Relaxed crystal structures

NiSe6Cl2 (P-1), relaxed in r2SCAN+rVV10:
{"group": "P-1", "cell": {"a": 4.272, "b": 7.469, "c": 7.84, "alpha": 66.17, "beta": 84.24, "gamma": 80.56}, "sites": [["Ni", "1a", 0, 0, 0], ["Se", "2i", 0.0459, 0.5196, 0.7648], ["Se", "2i", 0.1589, 0.7432, 0.2729], ["Se", "2i", 0.1924, 0.2146, 0.4843], ["Cl", "2i", 0.3706, 0.8591, 0.8681]]}

Na2Ni3Se4 (Fddd), relaxed in r2SCAN+rVV10:
{"group": "Fddd", "origin": 2, "cell": {"a": 6.224, "b": 9.63, "c": 23.826}, "sites": [["Ni", "8a", 0.125, 0.125, 0.125], ["Ni", "16g", 0.125, 0.125, 0.877], ["Na", "16g", 0.125, 0.125, 0.6974], ["Se", "32h", 0.1347, 0.3028, 0.1904]]}

CsNi2Se3 (R-3m), relaxed in r2SCAN+rVV10:
{"group": "R-3m", "cell": {"a": 6.975, "c": 21.256}, "sites": [["Ni", "3a", 0, 0, 0], ["Ni", "9e", 0.5, 0, 0], ["Se", "18h", 0.1717, 0.8283, 0.056], ["Cs", "6c", 0, 0, 0.199]]}

NiSe3I2 (P-1), relaxed in r2SCAN+rVV10:
{"group": "P-1", "cell": {"a": 4.357, "b": 7.14, "c": 11.335, "alpha": 89.47, "beta": 85.42, "gamma": 94.43}, "sites": [["Ni", "2i", 0.1218, 0.8905, 0.1343], ["I", "2i", 0.4677, 0.6319, 0.1702], ["I", "2i", 0.8449, 0.1706, 0.0856], ["Se", "2i", 0.1976, 0.958, 0.3233], ["Se", "2i", 0.1633, 0.2688, 0.5641], ["Se", "2i", 1.0264, 0.7494, 0.6217]]}

NiSe6I2 (P-1), relaxed in r2SCAN+rVV10:
{"group": "P-1", "cell": {"a": 4.858, "b": 7.632, "c": 7.619, "alpha": 89.41, "beta": 70.34, "gamma": 101.02}, "sites": [["Ni", "1a", 0, 0, 0], ["Se", "2i", 0.5849, 0.8366, 0.2361], ["Se", "2i", 0.8159, 0.5953, 0.2984], ["Se", "2i", 0.285, 0.6785, 0.0689], ["I", "2i", 0.0849, 0.1623, 0.2685]]}
